Relaxed surfaces of ScPd7 (Fm-3m)

Miller indices refer to the conventional cell with roughly a = 7.9 Å. A slab's termination, or an adsorbate's site, needn't be the most stable one. Unless it was free, the lattice is the bulk crystal's, which may come from another functional.

A (111) slab (21 Pd and 3 Sc atoms), relaxed in r2SCAN with the first 8 atoms held:
24
Lattice="5.5687 0 0 -2.7843 4.8226 0 0 0 26.267" pbc="T T F"
Pd 0 1.608 11.997
Pd 2.784 1.608 11.997
Pd -1.392 4.019 11.997
Pd 1.392 4.019 11.997
Pd 1.392 0.804 14.27
Pd 4.177 0.804 14.27
Sc 0 3.215 14.27
Pd 2.784 3.215 14.27
Pd 1.388 0.801 7.463
Pd 4.181 0.801 7.463
Pd 0 3.215 7.501
Pd 2.784 3.22 7.463
Sc 0 0 9.613
Pd 2.784 0.005 9.744
Pd 1.396 2.409 9.744
Pd 4.172 2.409 9.744
Pd 0 0 16.554
Pd 2.784 0.002 16.554
Pd 1.394 2.41 16.554
Pd 4.174 2.41 16.554
Sc 2.784 1.608 18.742
Pd 0 1.6 18.822
Pd -1.398 4.022 18.822
Pd 1.398 4.022 18.822

A (100) slab (21 Pd and 3 Sc atoms), relaxed in r2SCAN with the first 8 atoms held:
24
Lattice="5.5687 0 0 0 5.5687 0 0 0 24.7441" pbc="T T F"
Pd 1.392 1.392 11.388
Pd 4.177 1.392 11.388
Pd 1.392 4.177 11.388
Pd 4.177 4.177 11.388
Pd 0 0 13.356
Pd 2.784 0 13.356
Pd 0 2.784 13.356
Sc 2.784 2.784 13.356
Pd 1.388 1.388 7.502
Pd 4.18 1.388 7.502
Pd 1.388 4.18 7.502
Pd 4.18 4.18 7.502
Sc 0 0 9.318
Pd 2.784 0 9.436
Pd 0 2.784 9.436
Pd 2.784 2.784 9.44
Pd 1.39 1.39 15.339
Pd 4.179 1.39 15.339
Pd 1.39 4.179 15.339
Pd 4.179 4.179 15.339
Sc 0 0 17.199
Pd 2.784 0 17.284
Pd 0 2.784 17.284
Pd 2.784 2.784 17.28

A (110) slab (28 Pd and 4 Sc atoms), relaxed in r2SCAN:
32
Lattice="5.5687 0 0 0 7.8753 0 0 0 26.0373" pbc="T T F"
Pd 1.406 1.981 7.599
Pd 4.162 1.981 7.599
Sc 2.784 3.878 8.839
Pd 2.784 0.001 8.917
Pd 0 3.968 8.859
Pd 0 7.837 8.924
Pd 1.408 5.881 10.166
Pd 4.161 5.881 10.166
Pd 1.389 1.991 10.28
Pd 4.18 1.991 10.28
Pd 0 3.97 11.629
Pd 2.784 3.961 11.628
Sc 0 7.858 11.584
Pd 2.784 7.866 11.642
Pd 1.391 1.979 13.025
Pd 4.177 1.979 13.025
Pd 1.393 5.916 13.012
Pd 4.176 5.916 13.012
Pd 0 0.024 14.41
Pd 2.784 0.032 14.408
Pd 0 3.929 14.395
Sc 2.784 3.92 14.454
Pd 1.396 5.928 15.757
Pd 4.173 5.928 15.757
Pd 1.377 1.943 15.871
Pd 4.192 1.943 15.871
Pd 0 3.939 17.12
Pd 2.784 3.899 17.114
Pd 2.784 0.031 17.178
Sc 0 7.816 17.199
Pd 1.378 5.919 18.438
Pd 4.191 5.919 18.438

A (331) slab (42 Pd and 6 Sc atoms), relaxed in r2SCAN with the first 20 atoms held:
48
Lattice="5.5687 0 0 2.7843 12.1366 0 0 0 25.7403" pbc="T T F"
Pd 2.784 0.639 11.063
Pd 5.569 0.639 11.063
Pd 4.177 6.707 11.063
Pd 6.961 6.707 11.063
Pd 1.392 2.874 11.967
Pd 4.177 2.874 11.967
Pd 2.784 8.943 11.967
Sc 5.569 8.943 11.967
Pd 2.784 5.11 12.87
Pd 5.569 5.11 12.87
Pd 4.177 11.178 12.87
Pd 6.961 11.178 12.87
Pd 2.784 1.278 13.774
Sc 5.569 1.278 13.774
Pd 4.177 7.346 13.774
Pd 6.961 7.346 13.774
Pd 1.392 3.513 14.677
Pd 4.177 3.513 14.677
Pd 2.784 9.582 14.677
Pd 5.569 9.582 14.677
Pd 2.784 3.899 7.616
Pd 5.569 3.923 7.611
Pd 4.174 6.138 8.392
Pd 6.964 6.138 8.392
Pd 5.569 12.129 8.405
Sc 5.569 0.045 8.527
Pd 1.382 2.178 9.192
Pd 4.187 2.178 9.192
Pd 2.784 8.319 9.281
Pd 5.569 8.349 9.284
Sc 2.784 4.534 10.098
Pd 4.165 10.532 10.088
Pd 6.973 10.532 10.088
Pd 5.569 4.456 10.204
Pd 5.569 5.79 15.619
Pd 4.174 11.812 15.553
Pd 6.963 11.812 15.553
Sc 2.784 5.726 15.682
Pd 2.784 1.906 16.491
Pd 5.569 1.902 16.455
Pd 4.174 7.994 16.486
Pd 6.963 7.994 16.486
Pd 1.405 4.148 17.289
Pd 4.164 4.148 17.289
Sc 5.569 10.287 17.348
Pd 2.784 10.165 17.359
Pd 1.404 0.228 18.186
Pd 4.165 0.228 18.186
